Relaxed crystal structures

SnSeS (P-3m1), relaxed in r2SCAN+rVV10:
{"group": "P-3m1", "cell": {"a": 3.744, "c": 12.194}, "sites": [["Sn", "1a", 0, 0, 0], ["Sn", "1b", 0, 0, 0.5], ["Se", "2d", "1/3", "2/3", 0.1313], ["S", "2d", "1/3", "2/3", 0.6178]]}

SnBNSe (P21), relaxed in r2SCAN+rVV10:
{"group": "P2_1", "cell": {"a": 15.275, "b": 4.278, "c": 4.967, "beta": 91.85}, "sites": [["Sn", "2a", 0.0853, 0.25, 0.14], ["Sn", "2a", 0.2754, 0.7504, 0.6563], ["Se", "2a", 0.2594, 0.2502, 0.0182], ["Se", "2a", 0.104, 0.75, 0.5029], ["B", "2a", 0.4999, 0.0362, 0.1249], ["B", "2a", 0.4997, 0.0362, 0.625], ["N", "2a", 0.5016, 0.37, 0.1252], ["N", "2a", 0.4991, 0.37, 0.625]]}

Sn2BNSe2 (P21), relaxed in r2SCAN+rVV10:
{"group": "P2_1", "cell": {"a": 26.382, "b": 4.243, "c": 4.948, "beta": 91.05}, "sites": [["Sn", "2a", 0.0471, 0.25, 0.863], ["Sn", "2a", 0.1627, 0.75, 0.3731], ["Sn", "2a", 0.2593, 0.25, 0.6563], ["Sn", "2a", 0.3702, 0.7502, 0.1654], ["Se", "2a", 0.0615, 0.75, 0.5083], ["Se", "2a", 0.1485, 0.25, 0.0162], ["Se", "2a", 0.2706, 0.75, 0.0213], ["Se", "2a", 0.3606, 0.2502, 0.5303], ["B", "2a", 0.4997, 0.018, 0.125], ["B", "2a", 0.5, 0.018, 0.6249], ["N", "2a", 0.4993, 0.3521, 0.125], ["N", "2a", 0.5011, 0.3521, 0.6251]]}

PtSn3Se4S4 (P-3m1), relaxed in r2SCAN+rVV10:
{"group": "P-3m1", "cell": {"a": 3.716, "c": 23.627}, "sites": [["Pt", "1a", 0, 0, 0], ["Sn", "1b", 0, 0, 0.5], ["Sn", "2c", 0, 0, 0.2404], ["Se", "2d", "1/3", "2/3", 0.0552], ["Se", "2d", "1/3", "2/3", 0.5681], ["S", "2d", "1/3", "2/3", 0.3016], ["S", "2d", "1/3", "2/3", 0.8209]]}

PtSn3Se4S4 (R-3m), relaxed in r2SCAN+rVV10:
{"group": "R-3m", "cell": {"a": 3.712, "c": 71.889}, "sites": [["Pt", "3a", 0, 0, 0], ["Sn", "3b", 0, 0, 0.5], ["Sn", "6c", 0, 0, 0.2532], ["Se", "6c", 0, 0, 0.3151], ["Se", "6c", 0, 0, 0.1891], ["S", "6c", 0, 0, 0.06], ["S", "6c", 0, 0, 0.4336]]}

PtSn3Se4S4 (P-3m1), relaxed in r2SCAN+rVV10:
{"group": "P-3m1", "cell": {"a": 3.716, "c": 47.285}, "sites": [["Sn", "1a", 0, 0, 0], ["Sn", "1b", 0, 0, 0.5], ["Pt", "2c", 0, 0, 0.1255], ["Sn", "2c", 0, 0, 0.2457], ["Sn", "2c", 0, 0, 0.3703], ["Se", "2d", "1/3", "2/3", 0.0341], ["Se", "2d", "1/3", "2/3", 0.1531], ["Se", "2d", "1/3", "2/3", 0.9021], ["Se", "2d", "1/3", "2/3", 0.5341], ["S", "2d", "1/3", "2/3", 0.2763], ["S", "2d", "1/3", "2/3", 0.4009], ["S", "2d", "1/3", "2/3", 0.7849], ["S", "2d", "1/3", "2/3", 0.6603]]}

MgSn3Se4S2Cl2 (P-3m1), relaxed in r2SCAN+rVV10:
{"group": "P-3m1", "cell": {"a": 3.747, "c": 24.395}, "sites": [["Mg", "1a", 0, 0, 0], ["Sn", "1b", 0, 0, 0.5], ["Sn", "2c", 0, 0, 0.2504], ["Cl", "2d", "1/3", "2/3", 0.0542], ["S", "2d", "1/3", "2/3", 0.5588], ["Se", "2d", "1/3", "2/3", 0.316], ["Se", "2d", "1/3", "2/3", 0.8152]]}
